Relaxed structures: Pm-3m TmAu(110) on Pnma TiSi(001)

4 cells of TmAu(110) on 3 of TiSi(001), with [001] along [010]; the film is strained by +3.3% and −1.8% in the plane and −0.9% along its normal. The learned potential PET-MAD placed the film on the substrate, for up to three pairs of terminations. DFT then relaxed up to 6 Å on each side of the interface, with the rest of the substrate held and the rest of the film rigid, and the same atoms of each slab alone.

The interface (20 Au, 30 Si, 30 Ti and 20 Tm atoms), relaxed in r2SCAN+rVV10:
100
Lattice="3.6269 0 0 0 19.4995 0 0 0 38.4" pbc="T T F"
Si 2.719 0.216 7.416
Si 2.719 6.716 7.416
Si 2.719 13.215 7.416
Ti 0.904 1.908 7.514
Ti 0.904 8.408 7.514
Ti 0.904 14.907 7.514
Si 2.718 3.554 8.341
Si 2.718 10.054 8.341
Si 2.718 16.554 8.341
Ti 0.905 5.382 8.576
Ti 0.905 11.882 8.576
Ti 0.905 18.382 8.576
Ti 2.719 1.163 9.864
Si 0.906 2.981 9.899
Ti 2.719 7.663 9.864
Si 0.906 9.481 9.899
Ti 2.719 14.163 9.864
Si 0.906 15.981 9.899
Ti 2.72 4.403 11.024
Si 0.906 6.213 10.975
Ti 2.72 10.903 11.024
Si 0.906 12.713 10.975
Ti 2.72 17.403 11.024
Si 0.906 19.213 10.975
Ti 0.907 2.107 12.312
Ti 0.907 8.607 12.312
Ti 0.907 15.107 12.312
Si 2.72 0.286 12.394
Si 2.72 6.786 12.394
Si 2.72 13.286 12.394
Si 2.72 3.536 13.444
Si 2.72 10.036 13.444
Si 2.72 16.536 13.444
Ti 0.907 5.356 13.53
Ti 0.907 11.846 13.512
Ti 0.907 18.358 13.54
Ti 2.721 1.138 14.833
Si 0.907 2.968 14.826
Ti 2.721 7.609 14.846
Ti 2.721 14.162 14.813
Si 0.907 9.439 14.897
Si 0.908 15.98 14.895
Si 0.907 12.73 15.91
Ti 2.721 4.342 16.034
Si 0.908 6.159 15.979
Ti 2.72 10.897 16.015
Si 0.908 19.218 15.983
Ti 2.722 17.395 16.054
Ti 0.91 2.123 17.14
Ti 0.906 8.536 17.294
Ti 0.909 15.156 17.312
Si 2.721 13.285 17.379
Si 2.721 6.673 17.503
Si 2.724 0.424 17.641
Ti 0.905 11.746 18.339
Si 2.724 3.258 18.435
Si 2.719 9.925 18.439
Ti 0.91 18.355 18.432
Ti 0.909 5.07 18.454
Si 2.725 16.556 18.509
Au 2.735 14.227 19.736
Au 0.903 9.472 20.225
Tm 0.918 1.783 20.327
Tm 2.716 7.227 20.369
Au 2.734 4.253 20.749
Tm 0.916 16.33 20.789
Au 2.733 18.838 20.763
Tm 2.714 11.635 20.876
Au 2.729 1.972 22.865
Tm 0.921 4.415 23.016
Tm 0.922 9.21 23.053
Tm 0.919 14.043 23.074
Tm 0.918 19.041 23.108
Au 2.733 16.552 23.232
Au 2.734 6.812 23.354
Au 2.74 11.671 23.554
Tm 0.926 1.929 25.614
Au 2.739 4.366 25.614
Tm 0.926 6.804 25.614
Au 2.739 9.241 25.614
Tm 0.926 11.678 25.614
Au 2.739 14.116 25.614
Tm 0.926 16.553 25.614
Au 2.739 18.991 25.614
Tm 0.924 4.36 28.147
Tm 0.924 9.235 28.147
Tm 0.924 14.11 28.147
Tm 0.924 18.985 28.147
Au 2.739 1.923 28.364
Au 2.739 6.798 28.364
Au 2.739 11.673 28.364
Au 2.739 16.548 28.364
Au 2.734 4.364 30.492
Au 2.734 9.239 30.492
Au 2.734 14.114 30.492
Au 2.734 18.988 30.492
Tm 0.925 1.928 30.828
Tm 0.925 6.803 30.828
Tm 0.925 11.678 30.828
Tm 0.925 16.552 30.828

The strained slab of Pm-3m TmAu(110) alone (20 Au and 20 Tm atoms), relaxed in r2SCAN+rVV10:
40
Lattice="3.6269 0 0 0 19.4995 0 0 0 24" pbc="T T F"
Tm 0.937 1.938 7.041
Tm 0.937 6.813 7.041
Tm 0.937 11.688 7.041
Tm 0.937 16.563 7.041
Au 2.75 4.375 7.301
Au 2.75 9.25 7.301
Au 2.75 14.125 7.301
Au 2.75 19 7.301
Au 2.749 1.938 9.463
Tm 0.936 4.376 9.546
Au 2.749 6.813 9.463
Tm 0.936 9.251 9.546
Au 2.749 11.688 9.463
Tm 0.936 14.126 9.546
Au 2.749 16.562 9.463
Tm 0.936 19 9.546
Tm 0.938 1.939 11.988
Au 2.751 4.377 11.988
Tm 0.938 6.814 11.988
Au 2.751 9.252 11.988
Tm 0.938 11.689 11.988
Au 2.751 14.127 11.988
Tm 0.938 16.564 11.988
Au 2.751 19.001 11.988
Tm 0.936 4.371 14.521
Tm 0.936 9.246 14.521
Tm 0.936 14.121 14.521
Tm 0.936 18.996 14.521
Au 2.751 1.934 14.738
Au 2.751 6.809 14.738
Au 2.751 11.684 14.738
Au 2.751 16.559 14.738
Au 2.746 4.375 16.866
Au 2.746 9.249 16.866
Au 2.746 14.124 16.866
Au 2.746 18.999 16.866
Tm 0.937 1.938 17.202
Tm 0.937 6.813 17.202
Tm 0.937 11.688 17.202
Tm 0.937 16.563 17.202
